Relaxed structures: Pnma Nb2C(011) on Pnnm RuAs2(010)

1 cell of Nb2C(011) on 4 of RuAs2(010), with [01-1] along [001]; the film is strained by +2.4% and −0.9% in the plane and −0.8% along its normal. The learned potential PET-MAD placed the film on the substrate, for up to three pairs of terminations. DFT then relaxed up to 6 Å on each side of the interface, with the rest of the substrate held and the rest of the film rigid, and the same atoms of each slab alone.

The interface (64 As, 20 C, 40 Nb and 32 Ru atoms), relaxed in r2SCAN+rVV10:
156
Lattice="5.9833 0 0 0 10.8549 0 0 0 50.4" pbc="T T F"
As 0.002 4.524 6.815
As 2.994 4.524 6.815
As 0.002 9.951 6.815
As 2.994 9.951 6.815
Ru 1.497 2.789 7.759
Ru 4.488 2.789 7.759
Ru 1.497 8.216 7.759
Ru 4.488 8.216 7.759
As 0.007 0.959 8.472
As 2.999 0.959 8.472
As 0.007 6.386 8.472
As 2.999 6.386 8.472
As 1.502 3.649 9.94
As 4.494 3.649 9.94
As 1.502 9.077 9.94
As 4.494 9.077 9.94
Ru 0.006 0.01 10.754
Ru 2.998 0.01 10.754
Ru 0.006 5.437 10.754
Ru 2.998 5.437 10.754
As 1.502 1.773 11.583
As 4.494 1.773 11.583
As 1.502 7.2 11.583
As 4.494 7.2 11.583
As 0 4.502 13.013
As 2.992 4.502 13.013
As 0 9.93 13.013
As 2.992 9.93 13.013
Ru 1.496 2.714 13.84
Ru 4.487 2.714 13.84
Ru 1.496 8.141 13.84
Ru 4.487 8.141 13.84
As 0 0.925 14.667
As 2.992 0.925 14.667
As 0 6.353 14.667
As 2.992 6.353 14.667
As 1.496 3.639 16.109
As 4.487 3.639 16.109
As 1.496 9.066 16.109
As 4.487 9.066 16.109
Ru 0 0 16.936
Ru 2.992 0 16.936
Ru 0 5.427 16.936
Ru 2.992 5.427 16.936
As 1.496 1.789 17.763
As 4.487 1.789 17.763
As 1.496 7.216 17.763
As 4.487 7.216 17.763
As 0 4.502 19.206
As 2.992 4.502 19.206
As 0 9.93 19.206
As 2.992 9.93 19.206
Ru 1.496 2.714 20.032
Ru 4.487 2.714 20.032
Ru 1.496 8.141 20.032
Ru 4.487 8.141 20.032
As 0 0.925 20.859
As 2.992 0.925 20.859
As 0 6.353 20.859
As 2.992 6.353 20.859
As 1.496 3.639 22.302
As 4.487 3.639 22.302
As 1.496 9.066 22.302
As 4.487 9.066 22.302
Ru 0 0 23.129
Ru 2.992 0 23.129
Ru 0 5.427 23.129
Ru 2.992 5.427 23.129
As 1.496 1.789 23.956
As 4.487 1.789 23.956
As 1.496 7.216 23.956
As 4.487 7.216 23.956
As 2.998 4.482 25.386
As 5.964 4.486 25.379
As 0.017 9.921 25.399
As 2.984 9.918 25.384
Ru 1.482 2.711 26.182
Ru 4.475 2.677 26.249
Ru 1.501 8.119 26.223
Ru 4.49 8.162 26.219
As 2.979 6.335 27.047
As 5.953 6.35 27.025
As 0.027 0.92 27.07
As 2.979 0.91 27.05
As 1.418 3.72 28.344
As 4.412 3.699 28.536
As 1.556 9.015 28.501
As 4.545 9.235 28.451
Ru 5.886 5.411 29.228
Ru 2.992 0.001 29.34
Ru 2.89 5.392 29.27
Ru 0.225 0.007 29.395
As 4.382 7.164 29.946
As 1.538 1.929 30.02
As 4.446 1.773 30.27
Nb 1.941 8.649 31.036
As 1.182 4.745 31.085
Nb 4.877 9.586 31.243
C 0.87 10.426 31.664
C 3.824 7.743 31.782
Nb 0.056 1.476 32.244
Nb 2.817 0.499 32.284
Nb 5.79 6.82 32.328
Nb 2.963 5.899 32.43
C 1.887 2.33 33.045
C 4.797 4.986 32.962
Nb 3.785 3.172 33.566
Nb 0.783 4.137 33.598
Nb 3.706 8.607 33.748
Nb 0.707 9.589 33.695
C 5.635 7.713 34.319
C 2.645 10.482 34.291
Nb 4.586 0.462 34.89
Nb 1.574 6.865 34.92
Nb 1.634 1.431 34.968
Nb 4.634 5.879 35.001
C 3.562 2.304 35.544
C 0.572 5.021 35.568
Nb 5.493 3.156 36.171
Nb 2.511 4.172 36.167
Nb 5.411 8.591 36.301
Nb 2.413 9.605 36.292
C 1.343 7.734 36.913
C 4.338 10.459 36.911
Nb 0.276 0.436 37.523
Nb 3.35 1.473 37.54
Nb 0.354 5.863 37.543
Nb 3.263 6.901 37.523
C 5.27 2.308 38.154
C 2.276 5.031 38.151
Nb 1.205 3.171 38.754
Nb 4.194 4.165 38.754
Nb 1.122 8.588 38.911
Nb 4.113 9.604 38.908
C 3.047 7.737 39.519
C 0.056 10.453 39.519
Nb 1.99 0.46 40.058
Nb 4.981 6.874 40.057
Nb 5.026 1.443 40.156
Nb 2.033 5.893 40.156
C 0.976 2.271 40.706
C 3.967 5.067 40.706
Nb 2.905 3.205 41.283
Nb 5.893 4.129 41.283
Nb 2.871 8.594 41.512
Nb 5.863 9.598 41.511
C 4.799 7.764 42.142
C 1.81 10.427 42.145
Nb 3.653 0.526 42.585
Nb 0.661 6.812 42.586
Nb 0.835 1.461 42.659
Nb 3.825 5.875 42.661
C 2.724 2.257 43.377
C 5.718 5.082 43.38
Nb 4.655 3.203 43.619
Nb 1.661 4.14 43.613

The strained slab of Pnma Nb2C(011) alone (20 C and 40 Nb atoms), relaxed in r2SCAN+rVV10:
60
Lattice="5.9833 0 0 0 10.8549 0 0 0 25.6" pbc="T T F"
Nb 1.94 8.645 6.679
Nb 4.931 9.54 6.679
C 3.869 7.669 6.957
C 0.878 10.516 6.956
Nb 2.757 0.456 7.655
Nb 5.748 6.874 7.656
Nb 5.917 1.379 7.777
Nb 2.924 5.951 7.778
C 1.807 2.357 8.123
C 4.799 4.974 8.123
Nb 3.724 3.18 8.789
Nb 0.732 4.151 8.789
Nb 3.668 8.623 9.033
Nb 0.677 9.562 9.033
C 5.607 7.704 9.623
C 2.616 10.482 9.622
Nb 4.553 0.468 10.194
Nb 1.614 1.449 10.243
Nb 4.604 5.881 10.244
Nb 1.56 6.863 10.195
C 3.547 2.314 10.803
C 0.554 5.017 10.804
Nb 5.481 3.157 11.413
Nb 2.489 4.174 11.412
Nb 5.378 8.582 11.586
Nb 2.387 9.604 11.585
C 1.325 7.731 12.182
C 4.319 10.455 12.18
Nb 0.258 0.433 12.792
Nb 3.331 1.47 12.809
Nb 0.335 5.86 12.812
Nb 3.244 6.898 12.792
C 5.251 2.305 13.423
C 2.257 5.028 13.42
Nb 1.187 3.168 14.023
Nb 4.175 4.162 14.023
Nb 1.103 8.585 14.18
Nb 4.094 9.601 14.177
C 3.029 7.734 14.788
C 0.038 10.45 14.788
Nb 1.971 0.457 15.327
Nb 4.963 6.871 15.327
Nb 5.007 1.44 15.425
Nb 2.014 5.89 15.426
C 0.958 2.268 15.975
C 3.948 5.064 15.975
Nb 2.887 3.202 16.552
Nb 5.875 4.126 16.552
Nb 2.852 8.591 16.781
Nb 5.844 9.595 16.78
C 4.781 7.761 17.411
C 1.791 10.424 17.414
Nb 3.635 0.522 17.854
Nb 0.816 1.458 17.928
Nb 3.807 5.872 17.93
Nb 0.642 6.809 17.855
C 2.705 2.253 18.646
C 5.699 5.079 18.649
Nb 4.636 3.2 18.888
Nb 1.642 4.136 18.883
